Relaxed structures: I41/amd Sn(100) on P-3m1 Co2AlSi2(01-11)

6 cells of Sn(100) on 5 of Co2AlSi2(01-11), with [013] along [5-1-4-3]; the film is strained by +1.6% and −2.6% in the plane and +1.0% along its normal. The learned potential PET-MAD placed the film on the substrate, for up to three pairs of terminations. DFT then relaxed up to 6 Å on each side of the interface, with the rest of the substrate held and the rest of the film rigid, and the same atoms of each slab alone.

The interface (Al25Co50Si50Sn48), relaxed in r2SCAN+rVV10:
173
Lattice="-9.7097 -5.6828 0 9.7097 -5.6828 0 0 0 38.4" pbc="T T F"
Si -5.827 -6.62 7.572
Si -1.944 -6.62 7.572
Si 1.94 -6.62 7.572
Si 5.824 -6.62 7.572
Si -0.002 -0.937 7.572
Co -3.886 -7.807 7.832
Co -0.002 -7.807 7.832
Co 3.882 -7.807 7.832
Co -1.944 -2.124 7.832
Co 1.94 -2.124 7.832
Al -1.944 -9.19 7.975
Al 1.94 -9.19 7.975
Al -3.886 -3.507 7.975
Al -0.002 -3.507 7.975
Al 3.882 -3.507 7.975
Co -0.002 -10.351 8.67
Co -5.827 -4.668 8.67
Co -1.944 -4.668 8.67
Co 1.94 -4.668 8.67
Co 5.824 -4.668 8.67
Si -7.77 -5.981 9.077
Si -3.886 -5.981 9.077
Si -0.003 -5.981 9.077
Si 3.881 -5.981 9.077
Si 7.765 -5.981 9.077
Si -3.884 -8.462 10.023
Si 0 -8.462 10.023
Si 3.884 -8.462 10.023
Si -1.942 -2.779 10.023
Si 1.942 -2.779 10.023
Co -1.942 -9.802 10.439
Co 1.942 -9.802 10.439
Co -3.884 -4.119 10.439
Co 0 -4.119 10.439
Co 3.884 -4.119 10.439
Al 0 -11.052 10.905
Al -5.826 -5.369 10.905
Al -1.942 -5.369 10.905
Al 1.942 -5.369 10.905
Al 5.826 -5.369 10.905
Co -7.768 -6.649 11.381
Co -3.884 -6.649 11.381
Co 0 -6.649 11.381
Co 3.884 -6.649 11.381
Co 7.768 -6.649 11.381
Si -1.941 -7.992 11.748
Si 1.942 -7.992 11.748
Si -3.883 -2.309 11.748
Si 0 -2.309 11.748
Si 3.884 -2.309 11.748
Si -7.768 -4.772 12.739
Si -3.884 -4.772 12.739
Si 0 -4.772 12.739
Si 3.884 -4.772 12.739
Si 7.768 -4.772 12.739
Co -5.826 -6.123 13.138
Co -1.942 -6.123 13.138
Co 1.942 -6.123 13.138
Co 5.826 -6.123 13.138
Co 0 -0.44 13.138
Al -3.884 -7.384 13.603
Al 0 -7.384 13.603
Al 3.884 -7.384 13.603
Al -1.942 -1.701 13.603
Al 1.942 -1.701 13.603
Co -1.942 -8.645 14.068
Co 1.942 -8.645 14.068
Co -3.884 -2.962 14.068
Co 0 -2.962 14.068
Co 3.884 -2.962 14.068
Si 0 -9.996 14.467
Si -5.826 -4.313 14.467
Si -1.942 -4.313 14.467
Si 1.942 -4.313 14.467
Si 5.826 -4.313 14.467
Si -5.825 -6.768 15.448
Si -1.94 -6.768 15.447
Si 1.942 -6.769 15.447
Si 5.825 -6.769 15.448
Si 0.002 -1.084 15.448
Co 3.882 -8.119 15.85
Co -3.882 -8.114 15.855
Co 0 -8.118 15.854
Co -1.942 -2.432 15.852
Co 1.944 -2.431 15.852
Al -1.941 -9.396 16.304
Al 1.94 -9.396 16.305
Al -3.885 -3.706 16.309
Al 0.002 -3.71 16.3
Al 3.887 -3.713 16.301
Co -0.001 -10.653 16.793
Co -5.828 -4.966 16.784
Co -1.944 -4.965 16.778
Co 1.947 -4.971 16.784
Co 5.83 -4.972 16.787
Si -7.763 -6.295 17.166
Si -3.88 -6.29 17.164
Si -0.003 -6.295 17.163
Si 3.882 -6.301 17.164
Si 7.774 -6.298 17.167
Si -3.877 -8.763 18.108
Si 0 -8.763 18.114
Si 3.876 -8.764 18.11
Si -1.94 -3.082 18.111
Si 1.949 -3.082 18.106
Co 0.003 -4.434 18.549
Co -1.939 -10.127 18.567
Co 1.939 -10.124 18.575
Co -3.884 -4.436 18.571
Co 3.893 -4.438 18.556
Al -5.812 -5.699 19.05
Al -1.952 -5.682 19.063
Al 1.936 -5.7 19.065
Al 5.839 -5.714 19.06
Al 0.013 -0.024 19.069
Co -3.88 -6.979 19.546
Co -0.019 -6.976 19.525
Co 3.879 -6.99 19.516
Co 1.966 -1.309 19.544
Si -1.951 -8.166 19.64
Si 3.906 -2.481 19.639
Co -1.925 -1.317 19.552
Si 1.92 -8.168 19.676
Si -3.889 -2.497 19.664
Si 0.018 -2.489 19.651
Sn -7.626 -4.91 21.176
Sn -0.084 -4.879 21.185
Sn 3.913 -4.885 21.157
Sn 7.864 -4.895 21.182
Sn -3.933 -4.943 21.276
Sn 3.9 -8.251 21.84
Sn -1.982 -2.651 21.819
Sn 1.95 -2.641 21.8
Sn -3.874 -8.195 21.888
Sn -0.137 -8.14 21.896
Sn 1.907 -6.149 23.222
Sn 5.917 -5.886 23.281
Sn 0.53 -10.95 23.691
Sn -1.822 -7.6 24.607
Sn 1.468 -2.319 24.727
Sn -4.884 -7.767 24.754
Sn -3.32 -4.835 24.828
Sn -1.699 -2.242 24.773
Sn 4.301 -8.028 24.888
Sn -6.457 -5.239 25.004
Sn -0.16 -5.005 24.957
Sn 1.164 -8.319 25.087
Sn 3.724 -4.826 25.081
Sn 7.702 -4.815 25.389
Sn -0.293 -10.7 27.89
Sn -4.731 -7.861 27.891
Sn -1.495 -7.861 27.891
Sn 1.742 -7.861 27.891
Sn 4.979 -7.861 27.891
Sn -6.767 -5.017 27.89
Sn -3.53 -5.017 27.89
Sn -0.293 -5.017 27.89
Sn 2.943 -5.017 27.89
Sn 6.18 -5.017 27.89
Sn -1.495 -2.178 27.891
Sn 1.742 -2.178 27.891
Sn 0.055 -10.698 30.856
Sn -5.075 -7.855 30.859
Sn -1.838 -7.855 30.859
Sn 1.398 -7.855 30.859
Sn 4.635 -7.855 30.859
Sn -6.419 -5.015 30.856
Sn -3.182 -5.015 30.856
Sn 0.054 -5.015 30.856
Sn 3.291 -5.015 30.856
Sn 6.528 -5.015 30.856
Sn -1.838 -2.172 30.859
Sn 1.398 -2.172 30.859

The strained slab of I41/amd Sn(100) alone (Sn48), relaxed in r2SCAN+rVV10:
48
Lattice="-9.7097 -5.6828 0 9.7097 -5.6828 0 0 0 22.4" pbc="T T F"
Sn -0.301 -10.732 6.837
Sn -4.617 -7.891 6.84
Sn -1.381 -7.891 6.839
Sn 1.856 -7.891 6.839
Sn 5.092 -7.89 6.839
Sn -6.774 -5.049 6.837
Sn -3.538 -5.049 6.838
Sn -0.301 -5.049 6.837
Sn 2.935 -5.049 6.838
Sn 6.172 -5.049 6.837
Sn -1.381 -2.208 6.84
Sn 1.856 -2.208 6.839
Sn 0.204 -10.732 9.722
Sn -5.128 -7.89 9.723
Sn -1.892 -7.89 9.723
Sn 1.345 -7.89 9.723
Sn 4.582 -7.89 9.723
Sn -6.268 -5.049 9.722
Sn -3.032 -5.049 9.723
Sn 0.205 -5.049 9.722
Sn 3.44 -5.048 9.723
Sn 6.678 -5.049 9.722
Sn -1.891 -2.208 9.724
Sn 1.345 -2.207 9.723
Sn -0.244 -10.734 12.675
Sn -4.681 -7.895 12.676
Sn -1.445 -7.895 12.676
Sn 1.792 -7.895 12.676
Sn 5.028 -7.895 12.676
Sn -6.717 -5.051 12.675
Sn -3.48 -5.051 12.675
Sn -0.244 -5.051 12.675
Sn 2.993 -5.051 12.675
Sn 6.229 -5.051 12.675
Sn -1.445 -2.212 12.676
Sn 1.792 -2.212 12.676
Sn 0.104 -10.732 15.642
Sn -5.025 -7.889 15.644
Sn -1.788 -7.889 15.644
Sn 1.448 -7.889 15.644
Sn 4.685 -7.889 15.644
Sn -6.369 -5.049 15.642
Sn -3.132 -5.049 15.642
Sn 0.104 -5.049 15.642
Sn 3.341 -5.049 15.642
Sn 6.577 -5.049 15.642
Sn -1.788 -2.206 15.644
Sn 1.448 -2.206 15.644
